Relaxed structures from a DFT study of these cases:
- an O vacancy with added H near the interface of nitrided SiO2 on the polar faces of 4H-SiC
- an O vacancy near the interface of nitrided SiO2 on the polar faces of 4H-SiC

They can include metastable forms and reference structures, such as a clean host or a free molecule. Learned potentials proposed many of the starting structures, and made any amorphous part.

A periodic cell (C83H4N13O61Si122, charge +1, net moment 2 μB), relaxed in r2SCAN:
283
Lattice="11.0972 0 0 -0.4268 11.089 0 -0.4669 -0.38 26.8402" pbc="T T T"
C 7.986 0.7 0.546
C 2.028 2.056 0.716
C 3.289 7.288 0.695
C 0.212 7.946 0.686
C 10.131 2.936 0.798
C 6.343 6.514 0.757
N 5.006 1.376 0.925
C 1.218 5.056 0.867
N 8.376 8.785 0.888
N 5.406 9.565 0.867
N 2.451 10.248 0.943
N 10.545 10.969 0.899
N 7.096 3.606 0.971
N 4.194 4.283 0.974
N 9.253 5.822 1.007
Si 9.73 1.133 1.308
Si 5.029 7.852 1.28
Si 1.996 8.55 1.331
Si 10.048 9.287 1.293
Si 7.105 10.006 1.253
Si 1.577 0.322 1.361
Si 6.681 1.902 1.351
Si 3.759 2.587 1.362
Si 0.765 3.33 1.425
Si 8.779 4.134 1.429
Si 5.843 4.776 1.434
Si 2.946 5.514 1.426
Si 8.051 7.075 1.403
Si 4.14 10.757 1.36
Si -0.156 6.248 1.466
C 9.684 1.133 3.215
C 6.71 1.856 3.244
C 4.994 7.773 3.199
C 1.993 8.497 3.23
C 10.127 9.238 3.21
C 7.13 10.028 3.186
C 1.578 0.378 3.252
C 3.713 2.591 3.26
C 0.746 3.333 3.294
C 8.832 4.087 3.299
C 5.857 4.828 3.303
C 2.883 5.563 3.296
C -0.118 6.287 3.319
C 7.981 7.056 3.28
C 4.142 10.733 3.25
Si 8.838 10.486 3.843
Si 6.277 0.14 3.875
Si 3.287 0.869 3.889
Si 0.3 1.604 3.883
Si 8.407 2.353 3.887
Si 5.426 3.089 3.896
Si 2.454 3.829 3.911
Si 10.548 4.56 3.92
Si 7.558 5.328 3.918
Si 4.584 6.063 3.902
Si 1.592 6.786 3.905
Si 9.691 7.538 3.903
Si 6.7 8.297 3.856
Si 3.711 9.006 3.86
Si 0.722 9.738 3.871
C 6.275 0.139 5.781
C 3.289 0.874 5.788
C 0.3 1.608 5.779
C 8.412 2.352 5.784
C 5.431 3.094 5.789
C 2.446 3.835 5.798
C 10.549 4.57 5.803
C 7.557 5.325 5.803
C 4.58 6.064 5.793
C 1.588 6.792 5.799
C 9.688 7.538 5.793
C 6.695 8.284 5.77
C 3.711 9.005 5.772
C 0.727 9.737 5.774
C 8.836 10.481 5.755
Si 1.58 0.371 6.394
Si 9.69 1.111 6.388
Si 6.706 1.861 6.409
Si 3.726 2.601 6.406
Si 0.735 3.336 6.405
Si 8.834 4.085 6.402
Si 5.851 4.825 6.414
Si 2.875 5.564 6.41
Si -0.128 6.305 6.405
Si 7.978 7.051 6.41
Si 4.994 7.785 6.41
Si 2.007 8.514 6.415
Si 10.117 9.26 6.405
Si 7.128 10 6.399
Si 4.14 10.73 6.404
C 1.582 0.369 8.282
C 9.689 1.108 8.275
C 6.705 1.866 8.307
C 3.73 2.607 8.291
C 0.734 3.34 8.294
C 8.828 4.092 8.281
C 5.846 4.825 8.31
C 2.876 5.565 8.296
C -0.133 6.312 8.288
C 7.979 7.049 8.309
C 4.991 7.78 8.309
C 2.005 8.515 8.321
C 10.119 9.264 8.307
C 7.126 9.998 8.301
C 4.137 10.73 8.309
Si -0.119 -0.101 8.932
Si 7.987 0.634 8.925
Si 4.993 1.37 8.928
Si 2.032 2.083 8.886
Si 10.092 2.84 8.866
Si 7.13 3.599 8.926
Si 4.142 4.331 8.943
Si 1.162 5.098 8.889
Si 9.268 5.811 8.924
Si 6.271 6.551 8.937
Si 0.292 8.025 8.946
Si 8.412 8.775 8.931
Si 5.418 9.498 8.935
Si 2.427 10.239 8.947
Si 3.286 7.283 8.951
C 10.084 2.84 10.726
C -0.113 -0.09 10.85
C 7.987 0.641 10.835
C 4.987 1.371 10.833
C 2.041 2.074 10.755
C 7.136 3.607 10.829
C 1.162 5.11 10.758
C 9.271 5.812 10.832
C 6.273 6.551 10.841
C 8.415 8.783 10.833
C 5.411 9.489 10.845
C 4.144 4.334 10.861
C 3.276 7.276 10.866
C 0.279 8.024 10.862
C 2.419 10.234 10.869
Si 0.73 3.34 11.159
Si 9.706 1.152 11.446
Si 6.697 1.886 11.416
Si 8.865 4.077 11.426
Si 7.989 7.052 11.433
Si 7.121 10.002 11.431
Si 4.134 10.729 11.447
Si 1.587 0.401 11.502
Si 3.699 2.607 11.46
Si 5.861 4.83 11.474
Si 2.841 5.547 11.491
Si -0.122 6.284 11.488
Si 4.981 7.755 11.486
Si 1.981 8.5 11.489
Si 10.119 9.284 11.475
C 0.728 3.331 12.888
C 6.661 1.897 13.3
C 8.904 4.076 13.347
C 7.996 7.066 13.308
C 7.11 10.015 13.331
C 9.725 1.171 13.383
C 3.682 2.618 13.386
C 5.902 4.84 13.4
C 2.821 5.511 13.438
C 4.962 7.727 13.421
C 1.964 8.494 13.382
C 10.11 9.317 13.389
C 4.135 10.715 13.357
C 1.591 0.422 13.507
C -0.129 6.262 13.453
Si 6.26 0.169 13.847
Si 0.364 1.848 13.924
Si 8.396 2.381 13.903
Si 2.204 3.749 13.901
Si -0.375 4.396 13.907
Si 7.661 5.34 13.932
Si 6.691 8.264 13.949
Si 3.675 8.983 13.936
Si 8.803 10.549 13.947
Si 3.331 0.893 14.004
Si 5.406 3.145 13.983
Si 9.677 7.589 13.966
Si 4.545 5.967 14.061
Si 1.565 6.743 14.097
Si 0.714 9.751 14.083
C 0.731 3.313 15.214
H 6.705 8.325 15.445
O 3.664 0.947 15.641
H 7.061 1.339 15.594
O 7.957 5.45 15.55
O 3.49 8.97 15.566
O 8.549 10.666 15.593
N 6.398 0.525 15.671
O 4.55 5.679 15.706
N 9.499 7.784 15.68
N 5.401 3.111 15.764
N 0.731 9.445 15.836
N 1.638 6.815 15.879
Si 5.007 1.527 16.337
H 0.72 3.293 16.303
Si 2.135 8.459 16.317
Si 8.989 6.327 16.445
Si 7.25 10.636 16.588
O 10.363 5.459 16.717
Si -0.625 8.781 16.712
Si 5.017 4.515 16.755
Si 0.617 6.27 17.197
O 6.127 5.183 17.73
O 0.035 7.703 17.74
O 7.83 0.627 17.781
O 3.924 3.917 17.836
O 8.22 6.787 17.76
O 2.601 8.46 17.842
O 9.705 9.677 17.842
O 4.899 1.509 17.94
O 1.169 5.662 18.615
Si 6.89 6.348 18.555
O 5.977 7.674 18.744
O 0.326 0.596 18.797
Si 3.993 2.598 18.797
O 2.518 1.989 18.998
Si 10.029 10.454 19.236
Si 7.627 0.347 19.378
Si 2.478 8.848 19.396
O 2.13 10.428 19.437
O 6.033 10.305 19.492
Si 1.735 0.726 19.597
O 9.05 -0.21 19.85
Si 5.535 8.783 19.845
O 7.458 5.779 19.942
Si 0.691 6.367 20.044
O 3.944 8.719 20.045
O 7.44 1.767 20.108
O 10.151 6.213 20.125
O 1.429 7.83 20.102
O 4.646 2.819 20.239
O -0.354 9.777 20.556
Si 8.822 5.522 20.782
O 8.954 3.896 20.91
O 1.375 0.863 21.182
O 6.208 8.355 21.238
Si 7.938 2.71 21.357
O 1.206 5.637 21.397
Si 5.143 2.615 21.767
Si 0.204 10.647 21.841
O 6.566 3.38 21.916
O 5.456 1.068 22.156
O 8.571 6.178 22.225
O 7.57 10.391 22.158
O 8.655 1.797 22.485
Si 6.593 9.176 22.567
O 10.506 -0.019 22.78
O 3.995 3.113 22.767
O 1.274 9.895 22.794
Si 8.955 0.289 23.003
Si 1.301 5.774 23.005
O 5.297 9.806 23.283
O 2.348 6.921 23.443
Si 5.276 0.242 23.544
Si 7.734 6.609 23.52
O 7.345 8.167 23.534
O 1.841 4.366 23.556
O 6.402 5.698 23.665
O -0.096 6.117 23.729
O 3.71 0.239 23.852
Si 3.19 3.655 24.053
Si 2.042 10.355 24.156
O 8.595 -0.013 24.567
O 4.596 7.311 24.686
O 6.13 0.88 24.784
O 4.207 4.673 24.791
Si 5.302 5.856 24.831
O 8.642 6.5 24.828
Si 3 7.523 24.788
O 2.593 9.062 24.926
O 1.508 0.121 25.123
O 2.652 2.524 25.075
Si 10.139 6.036 25.099
O -0.053 2.139 25.204
O 8.278 2.355 25.339
Si 7.595 0.862 25.515
O 10.003 4.453 25.462
Si 1.425 1.642 25.681
Si 9.741 2.898 25.819
O 2.533 6.703 26.117
O -0.278 7.138 26.117
O 6.138 5.865 26.207
H 0.797 4.68 26.617

A periodic cell (C83H4N13O61Si122, charge +1), relaxed in r2SCAN:
283
Lattice="11.0972 0 0 -0.4268 11.089 0 -0.4669 -0.38 26.8402" pbc="T T T"
C 7.984 0.695 0.544
C 2.026 2.05 0.713
C 3.286 7.281 0.69
C 0.208 7.94 0.682
C 10.129 2.93 0.795
C 6.34 6.508 0.752
N 5.004 1.371 0.924
C 1.216 5.05 0.864
N 8.373 8.78 0.885
N 5.404 9.56 0.865
N 2.449 10.243 0.941
N 10.542 10.964 0.897
N 7.094 3.601 0.97
N 4.192 4.277 0.972
N 9.25 5.816 1.005
Si 7.102 10.001 1.248
Si 9.727 1.128 1.304
Si 6.679 1.895 1.347
Si 5.026 7.846 1.274
Si 1.993 8.544 1.325
Si 10.045 9.281 1.288
Si 1.575 0.317 1.357
Si 3.756 2.581 1.357
Si 0.763 3.324 1.421
Si 8.777 4.128 1.425
Si 5.841 4.77 1.431
Si 2.944 5.508 1.422
Si 8.048 7.069 1.397
Si 4.138 10.751 1.356
Si -0.158 6.242 1.461
C 1.576 0.372 3.249
C 9.682 1.127 3.213
C 6.708 1.851 3.242
C 4.992 7.767 3.195
C 1.991 8.491 3.227
C 10.124 9.233 3.207
C 7.127 10.023 3.183
C 4.14 10.728 3.248
C 3.711 2.586 3.258
C 0.744 3.328 3.292
C 8.83 4.082 3.296
C 5.854 4.822 3.301
C 2.881 5.558 3.293
C -0.121 6.282 3.315
C 7.979 7.051 3.276
Si 8.836 10.481 3.838
Si 6.275 0.135 3.871
Si 3.285 0.864 3.885
Si 0.298 1.599 3.88
Si 8.405 2.347 3.883
Si 5.424 3.084 3.893
Si 2.452 3.823 3.907
Si 10.546 4.555 3.916
Si 7.556 5.322 3.914
Si 4.582 6.057 3.898
Si 1.59 6.781 3.901
Si 9.689 7.533 3.898
Si 6.698 8.292 3.851
Si 3.708 9.001 3.855
Si 0.72 9.733 3.866
C 6.273 0.134 5.779
C 3.287 0.87 5.785
C 0.298 1.604 5.777
C 8.41 2.347 5.782
C 5.429 3.089 5.787
C 2.445 3.83 5.797
C 10.546 4.565 5.801
C 7.556 5.32 5.8
C 4.578 6.059 5.791
C 1.586 6.787 5.796
C 9.687 7.534 5.79
C 6.693 8.279 5.767
C 3.709 9 5.77
C 0.726 9.733 5.771
C 8.834 10.476 5.752
Si 1.578 0.368 6.391
Si 9.688 1.107 6.385
Si 6.704 1.856 6.407
Si 3.724 2.596 6.404
Si 0.733 3.332 6.402
Si 8.831 4.08 6.398
Si 5.85 4.819 6.41
Si 2.873 5.56 6.407
Si -0.129 6.3 6.401
Si 7.977 7.046 6.404
Si 4.992 7.78 6.404
Si 2.006 8.509 6.411
Si 10.116 9.256 6.4
Si 7.127 9.996 6.393
Si 4.138 10.727 6.401
C 1.58 0.365 8.279
C 9.687 1.104 8.274
C 6.703 1.861 8.306
C 3.729 2.602 8.29
C 0.733 3.336 8.291
C 8.825 4.087 8.279
C 5.845 4.818 8.308
C 2.875 5.561 8.295
C -0.134 6.308 8.285
C 7.978 7.044 8.307
C 4.989 7.776 8.307
C 2.003 8.51 8.319
C 10.118 9.261 8.303
C 7.125 9.995 8.299
C 4.135 10.727 8.308
Si -0.12 -0.103 8.93
Si 7.985 0.632 8.923
Si 4.994 1.368 8.933
Si 2.031 2.079 8.885
Si 10.092 2.837 8.864
Si 7.128 3.59 8.929
Si 4.14 4.325 8.941
Si 1.16 5.094 8.887
Si 9.268 5.803 8.916
Si 6.268 6.542 8.925
Si 3.283 7.279 8.944
Si 0.29 8.022 8.943
Si 8.413 8.773 8.92
Si 5.415 9.497 8.926
Si 2.424 10.236 8.945
C 10.082 2.838 10.72
C -0.116 -0.09 10.847
C 7.987 0.641 10.839
C 4.989 1.369 10.836
C 2.04 2.072 10.753
C 7.134 3.597 10.833
C 1.161 5.11 10.756
C 9.274 5.801 10.828
C 6.271 6.543 10.836
C 8.414 8.78 10.827
C 5.409 9.489 10.841
C 4.141 4.331 10.857
C 3.272 7.272 10.872
C 0.276 8.021 10.86
C 2.415 10.231 10.862
Si 0.728 3.337 11.158
Si 6.692 1.876 11.45
Si 8.862 4.065 11.435
Si 7.996 7.04 11.389
Si 4.977 7.754 11.446
Si 7.121 10.008 11.407
Si 1.585 0.4 11.504
Si 9.708 1.153 11.452
Si 3.698 2.603 11.465
Si 5.857 4.814 11.476
Si 2.839 5.537 11.495
Si -0.12 6.282 11.489
Si 1.976 8.505 11.491
Si 10.121 9.287 11.474
Si 4.124 10.733 11.455
C 0.726 3.334 12.886
C 6.677 1.876 13.327
C 8.896 4.063 13.342
C 8.001 7.052 13.3
C 4.124 10.717 13.341
C 9.717 1.18 13.366
C 3.682 2.62 13.38
C 5.898 4.826 13.396
C 2.82 5.51 13.438
C 1.964 8.491 13.379
C 10.108 9.32 13.386
C 7.107 10.011 13.351
C 1.586 0.423 13.503
C -0.136 6.264 13.452
C 4.966 7.725 13.466
Si 6.695 8.262 13.643
Si 6.231 0.168 13.943
Si 0.356 1.846 13.918
Si 2.203 3.741 13.903
Si -0.384 4.391 13.907
Si 7.651 5.311 13.927
Si 3.662 9.011 13.948
Si 3.326 0.9 14.018
Si 8.393 2.371 13.969
Si 5.418 3.117 14.004
Si 9.686 7.6 13.972
Si 8.818 10.569 13.961
Si 4.544 5.93 14.079
Si 1.562 6.741 14.099
Si 0.713 9.753 14.083
C 0.723 3.309 15.211
H 8.385 2.401 15.449
O 7.933 5.472 15.536
O 3.644 0.989 15.636
O 3.473 8.951 15.569
O 8.545 10.727 15.574
N 6.244 0.313 15.672
O 4.551 5.643 15.712
N 9.457 7.799 15.677
N 5.424 3.076 15.764
N 0.717 9.432 15.829
N 1.625 6.804 15.875
Si 5.081 1.44 16.311
H 0.713 3.284 16.3
Si 2.118 8.446 16.321
Si 8.967 6.332 16.446
Si 7.178 10.757 16.502
O 10.341 5.46 16.691
Si 10.453 8.789 16.713
Si 5.027 4.461 16.754
H 6.93 9.355 16.879
Si 0.598 6.26 17.189
O 6.131 5.154 17.724
O 0.01 7.691 17.724
O 7.787 0.655 17.763
O 3.927 3.889 17.833
O 8.198 6.778 17.763
O 2.581 8.436 17.844
O 9.713 9.689 17.839
O 4.916 1.478 17.922
O 1.146 5.65 18.605
Si 6.87 6.323 18.561
O 0.303 0.615 18.811
Si 4.005 2.553 18.769
O 5.944 7.638 18.755
O 2.521 1.963 18.978
Si 10.007 10.467 19.235
Si 7.596 0.343 19.341
Si 2.458 8.834 19.396
O 2.097 10.408 19.426
O 6.014 10.288 19.478
Si 1.724 0.72 19.591
O 9.018 -0.215 19.829
Si 5.516 8.772 19.839
O 7.445 5.759 19.946
Si 0.674 6.35 20.04
O 3.923 8.709 20.046
O 7.414 1.748 20.109
O 10.136 6.191 20.121
O 1.405 7.816 20.098
O 4.638 2.781 20.225
O -0.378 9.786 20.558
Si 8.81 5.498 20.781
O 8.942 3.873 20.906
O 1.382 0.857 21.181
O 6.189 8.348 21.236
Si 7.919 2.689 21.349
O 1.194 5.621 21.391
Si 5.131 2.595 21.752
Si 0.196 10.649 21.838
O 6.55 3.366 21.911
O 5.447 1.052 22.159
O 8.567 6.154 22.226
O 7.578 10.368 22.158
O 8.635 1.784 22.485
Si 6.589 9.162 22.561
O 10.506 -0.009 22.785
O 3.982 3.099 22.752
O 1.263 9.887 22.792
Si 8.949 0.279 22.999
Si 1.294 5.76 22.998
O 5.301 9.796 23.292
O 2.345 6.904 23.437
Si 5.272 0.23 23.546
Si 7.727 6.591 23.516
O 7.335 8.147 23.528
O 1.83 4.352 23.553
O 6.396 5.68 23.665
O -0.101 6.109 23.726
O 3.707 0.222 23.859
Si 3.183 3.64 24.04
Si 2.034 10.342 24.153
O 8.591 -0.02 24.566
O 4.589 7.297 24.686
O 6.122 0.873 24.787
O 4.198 4.658 24.783
Si 5.294 5.84 24.826
O 8.635 6.488 24.827
Si 2.993 7.508 24.781
O 2.58 9.045 24.923
O 1.502 0.108 25.126
O 2.648 2.512 25.069
Si 10.134 6.028 25.094
O -0.057 2.129 25.203
O 8.273 2.349 25.339
Si 7.59 0.855 25.509
O 10.003 4.446 25.462
Si 1.422 1.631 25.675
Si 9.738 2.89 25.814
O 2.526 6.69 26.115
O -0.284 7.131 26.114
O 6.129 5.849 26.205
H 0.794 4.674 26.614

A periodic cell (C83H4N13O61Si122, charge +3), relaxed in r2SCAN:
283
Lattice="11.0972 0 0 -0.4268 11.089 0 -0.4669 -0.38 26.8402" pbc="T T T"
C 7.984 0.692 0.538
C 2.023 2.05 0.713
C 3.283 7.281 0.693
C 0.206 7.939 0.69
C 10.127 2.931 0.795
C 6.341 6.506 0.754
N 5.002 1.368 0.926
C 1.212 5.048 0.866
N 8.373 8.776 0.891
N 5.403 9.557 0.869
N 2.446 10.24 0.944
N 10.54 10.961 0.901
N 7.093 3.598 0.976
N 4.191 4.275 0.977
N 9.248 5.814 1.014
Si 7.102 9.999 1.241
Si 9.726 1.127 1.297
Si 6.679 1.892 1.34
Si 5.026 7.843 1.268
Si 1.99 8.541 1.327
Si 10.044 9.279 1.289
Si 1.573 0.316 1.35
Si 3.753 2.578 1.352
Si 0.76 3.321 1.419
Si 8.775 4.125 1.423
Si 5.84 4.768 1.428
Si 2.942 5.505 1.418
Si 8.048 7.066 1.398
Si 4.135 10.748 1.35
Si -0.16 6.239 1.462
C 9.681 1.123 3.215
C 6.706 1.846 3.244
C 4.99 7.761 3.197
C 1.988 8.487 3.234
C 10.122 9.229 3.216
C 7.127 10.018 3.185
C 4.137 10.723 3.249
C 1.574 0.369 3.253
C 3.708 2.581 3.262
C 0.741 3.323 3.297
C 8.829 4.076 3.302
C 5.853 4.817 3.307
C 2.877 5.552 3.297
C -0.122 6.275 3.323
C 7.979 7.045 3.283
Si 6.696 8.286 3.844
Si 3.707 8.994 3.848
Si 8.835 10.477 3.835
Si 6.273 0.128 3.862
Si 3.282 0.859 3.879
Si 0.296 1.594 3.876
Si 8.404 2.341 3.878
Si 5.42 3.077 3.887
Si 2.449 3.818 3.904
Si 10.544 4.549 3.915
Si 7.555 5.316 3.912
Si 4.578 6.051 3.893
Si 1.587 6.775 3.898
Si 9.689 7.526 3.897
Si 0.719 9.73 3.864
C 6.271 0.123 5.777
C 3.285 0.861 5.791
C 0.296 1.597 5.787
C 8.408 2.338 5.788
C 5.422 3.079 5.792
C 2.44 3.822 5.807
C 10.546 4.555 5.813
C 7.557 5.308 5.809
C 4.571 6.049 5.797
C 1.583 6.779 5.804
C 9.689 7.522 5.801
C 6.692 8.268 5.767
C 3.707 8.991 5.77
C 0.724 9.73 5.78
C 8.834 10.471 5.761
Si 1.579 0.364 6.389
Si 9.686 1.102 6.384
Si 6.7 1.845 6.388
Si 3.716 2.585 6.399
Si 0.731 3.323 6.399
Si 8.832 4.067 6.397
Si 5.847 4.811 6.396
Si 2.865 5.551 6.405
Si -0.128 6.288 6.403
Si 7.976 7.037 6.397
Si 4.991 7.772 6.393
Si 2.004 8.504 6.4
Si 10.114 9.246 6.393
Si 7.124 9.984 6.381
Si 4.137 10.714 6.386
C 1.581 0.365 8.302
C 9.688 1.101 8.295
C 6.698 1.848 8.295
C 3.715 2.588 8.312
C 0.73 3.324 8.313
C 8.83 4.069 8.301
C 5.844 4.81 8.302
C 2.861 5.548 8.317
C -0.13 6.287 8.311
C 7.978 7.032 8.309
C 4.989 7.765 8.303
C 2 8.503 8.32
C 10.117 9.246 8.307
C 7.122 9.979 8.294
C 4.133 10.711 8.305
Si -0.12 -0.123 8.915
Si 7.975 0.612 8.898
Si 4.994 1.346 8.901
Si 2.01 2.082 8.906
Si 10.107 2.83 8.883
Si 7.12 3.576 8.901
Si 4.144 4.318 8.916
Si 1.15 5.061 8.91
Si 9.26 5.796 8.915
Si 6.269 6.537 8.918
Si 3.285 7.276 8.924
Si 0.289 8.009 8.933
Si 8.408 8.759 8.917
Si 5.416 9.481 8.919
Si 2.426 10.224 8.933
C -0.113 -0.116 10.842
C 7.971 0.615 10.81
C 4.995 1.337 10.819
C 2.013 2.082 10.84
C 10.103 2.828 10.794
C 7.119 3.578 10.81
C 4.149 4.321 10.846
C 1.149 5.057 10.842
C 9.262 5.792 10.839
C 6.272 6.537 10.832
C 3.28 7.279 10.85
C 8.411 8.768 10.83
C 5.408 9.472 10.84
C 0.278 8.002 10.864
C 2.418 10.216 10.868
Si 0.706 3.316 11.321
Si 9.681 1.101 11.379
Si 6.697 1.855 11.401
Si 3.74 2.577 11.388
Si 8.825 4.062 11.386
Si 2.865 5.565 11.417
Si 7.98 7.044 11.425
Si 7.111 9.979 11.428
Si 4.134 10.703 11.445
Si 1.585 0.36 11.486
Si 5.869 4.821 11.453
Si -0.139 6.279 11.48
Si 4.991 7.747 11.477
Si 1.978 8.484 11.481
Si 10.112 9.259 11.46
C 9.681 1.117 13.288
C 6.686 1.856 13.301
C 3.788 2.576 13.342
C 0.825 3.334 13.254
C 8.839 4.035 13.31
C 7.994 7.058 13.302
C 7.098 9.993 13.335
C 4.125 10.701 13.35
C 5.914 4.832 13.382
C 2.885 5.568 13.404
C 4.979 7.73 13.412
C 1.967 8.459 13.373
C 10.113 9.302 13.385
C 1.597 0.373 13.518
C -0.144 6.262 13.463
Si 2.54 3.828 13.554
Si 8.385 2.321 13.82
Si 6.243 0.133 13.922
Si 0.262 1.607 13.871
Si 10.522 4.505 13.892
Si 7.641 5.349 13.922
Si 3.681 8.968 13.938
Si 8.784 10.501 13.911
Si 3.343 0.867 14.016
Si 5.493 3.136 14
Si 9.653 7.597 13.978
Si 6.695 8.257 13.977
Si 4.611 5.995 14.064
Si 1.565 6.736 14.112
Si 0.721 9.69 14.095
C 0.246 3.164 14.887
H 8.336 2.084 15.446
O 8.015 5.409 15.523
H 6.712 8.262 15.459
O 3.649 1.02 15.627
H 1.015 3.37 15.638
O 3.493 8.952 15.558
O 8.579 10.776 15.558
N 6.288 0.404 15.675
N 5.453 3.11 15.749
O 4.573 5.673 15.685
N 9.499 7.779 15.679
N 0.746 9.402 15.828
N 1.66 6.777 15.87
Si 7.862 0.593 16.239
Si 5.062 1.498 16.319
Si 2.156 8.427 16.324
Si 9.019 6.306 16.445
O 10.411 5.431 16.648
Si -0.617 8.767 16.724
Si 5.048 4.512 16.753
Si 0.64 6.249 17.215
O 6.158 5.189 17.708
O 0.031 7.67 17.727
O 7.934 0.962 17.752
O 3.931 3.92 17.795
O 8.263 6.741 17.76
O 2.61 8.389 17.837
O 9.749 9.698 17.813
O 4.939 1.535 17.919
O 1.178 5.648 18.625
Si 6.902 6.367 18.55
O 5.999 7.707 18.647
O 0.322 0.637 18.772
Si 4.01 2.604 18.777
O 2.537 1.982 18.93
Si 10.036 10.486 19.212
Si 7.633 0.434 19.299
O 2.103 10.416 19.341
O 6.064 10.369 19.251
Si 2.498 8.851 19.381
Si 1.747 0.732 19.554
O 9.03 -0.181 19.746
Si 5.578 8.863 19.718
O 7.45 5.835 19.952
O 3.991 8.791 19.974
O 7.413 1.786 20.124
O 10.159 6.227 20.111
Si 0.701 6.371 20.065
O 1.456 7.831 20.095
O 4.636 2.844 20.221
O -0.367 9.818 20.54
Si 8.824 5.539 20.776
O 8.937 3.912 20.86
O 1.431 0.863 21.142
O 6.293 8.48 21.097
Si 7.922 2.744 21.359
O 1.206 5.642 21.41
Si 5.13 2.644 21.76
Si 0.22 10.681 21.824
O 6.548 3.419 21.905
O 5.447 1.097 22.139
O 7.613 10.455 22.122
O 8.592 6.157 22.231
O 8.651 1.856 22.495
Si 6.632 9.228 22.481
O 10.533 0.072 22.748
O 3.974 3.137 22.75
O 1.268 9.905 22.78
Si 8.978 0.345 22.993
Si 1.301 5.779 23.022
O 5.314 9.818 23.195
O 2.362 6.92 23.445
O 7.355 8.188 23.434
Si 5.281 0.24 23.51
Si 7.736 6.632 23.501
O 1.827 4.37 23.578
O 6.401 5.73 23.66
O -0.098 6.134 23.736
O 3.719 0.226 23.836
Si 3.188 3.666 24.055
Si 2.041 10.357 24.145
O 8.624 0.008 24.552
O 4.597 7.325 24.72
O 6.139 0.855 24.761
O 4.211 4.682 24.787
Si 5.305 5.867 24.831
O 8.636 6.553 24.82
Si 2.998 7.528 24.793
O 2.578 9.063 24.925
O 1.508 0.13 25.111
O 2.663 2.527 25.079
Si 10.123 6.053 25.095
O -0.051 2.161 25.204
O 8.267 2.36 25.344
Si 7.599 0.858 25.496
O 9.972 4.47 25.461
Si 1.425 1.649 25.669
Si 9.732 2.909 25.81
O 2.518 6.703 26.119
O -0.284 7.136 26.127
O 6.145 5.851 26.209
H 0.786 4.674 26.615
